Relaxed structures: Fm-3m BaF2(110) on P3121 B2O3(01-11)

3 cells of BaF2(110) on 2 of B2O3(01-11), with [1-10] along [2-1-10]; the film is strained by −0.7% and −2.5% in the plane and +1.5% along its normal. The learned potential PET-MAD placed the film on the substrate, for up to three pairs of terminations. DFT then relaxed up to 6 Å on each side of the interface, with the rest of the substrate held and the rest of the film rigid, and the same atoms of each slab alone.

The strained slab of Fm-3m BaF2(110) alone (27 Ba and 54 F atoms), relaxed in r2SCAN+rVV10:
81
Lattice="4.3238 0 0 0 18.0125 0 0 0 30.72" pbc="T T F"
Ba 2.517 0.324 6.624
F 0.355 1.753 6.567
F 0.355 4.895 6.563
Ba 2.517 6.327 6.624
F 0.355 7.757 6.566
F 0.354 10.9 6.563
Ba 2.515 12.331 6.624
F 0.354 13.761 6.565
F 0.355 16.905 6.561
F 2.517 1.795 8.728
Ba 0.354 3.325 8.668
F 2.516 4.856 8.727
F 2.516 7.799 8.728
Ba 0.353 9.329 8.667
F 2.516 10.86 8.727
F 2.516 13.804 8.727
Ba 0.354 15.334 8.666
F 2.517 16.865 8.726
F 0.355 1.844 10.93
F 0.355 4.807 10.93
F 0.355 7.848 10.929
F 0.354 10.811 10.929
F 0.355 13.852 10.929
F 0.355 16.815 10.928
Ba 2.516 0.323 10.954
Ba 2.516 6.328 10.955
Ba 2.516 12.332 10.954
F 2.518 1.81 13.153
Ba 0.355 3.325 13.152
F 2.516 4.84 13.152
F 2.518 7.815 13.153
Ba 0.355 9.329 13.152
F 2.516 10.844 13.152
F 2.518 13.819 13.153
Ba 0.355 15.333 13.152
F 2.516 16.848 13.152
Ba 2.517 0.323 15.362
F 0.354 1.837 15.362
F 0.356 4.812 15.363
Ba 2.517 6.327 15.362
F 0.354 7.842 15.362
F 0.356 10.817 15.363
Ba 2.517 12.331 15.362
F 0.354 13.846 15.362
F 0.356 16.821 15.363
F 2.518 1.81 17.572
Ba 0.355 3.325 17.572
F 2.516 4.84 17.571
F 2.518 7.815 17.572
Ba 0.355 9.329 17.572
F 2.516 10.844 17.571
F 2.518 13.819 17.572
Ba 0.355 15.333 17.572
F 2.516 16.848 17.571
Ba 2.515 0.323 19.772
F 0.354 1.843 19.799
F 0.355 4.806 19.799
Ba 2.515 6.327 19.772
F 0.354 7.848 19.799
F 0.355 10.81 19.799
Ba 2.515 12.331 19.772
F 0.354 13.852 19.799
F 0.355 16.814 19.799
F 2.517 1.797 21.997
F 2.515 4.853 21.997
F 2.517 7.802 21.997
F 2.515 10.857 21.997
F 2.517 13.806 21.997
F 2.515 16.861 21.997
Ba 0.352 3.325 22.062
Ba 0.352 9.329 22.062
Ba 0.352 15.334 22.062
Ba 2.515 0.322 24.093
Ba 2.515 6.326 24.093
Ba 2.515 12.33 24.093
F 0.354 1.738 24.164
F 0.355 4.906 24.174
F 0.354 7.742 24.164
F 0.355 10.91 24.174
F 0.354 13.747 24.164
F 0.355 16.914 24.174
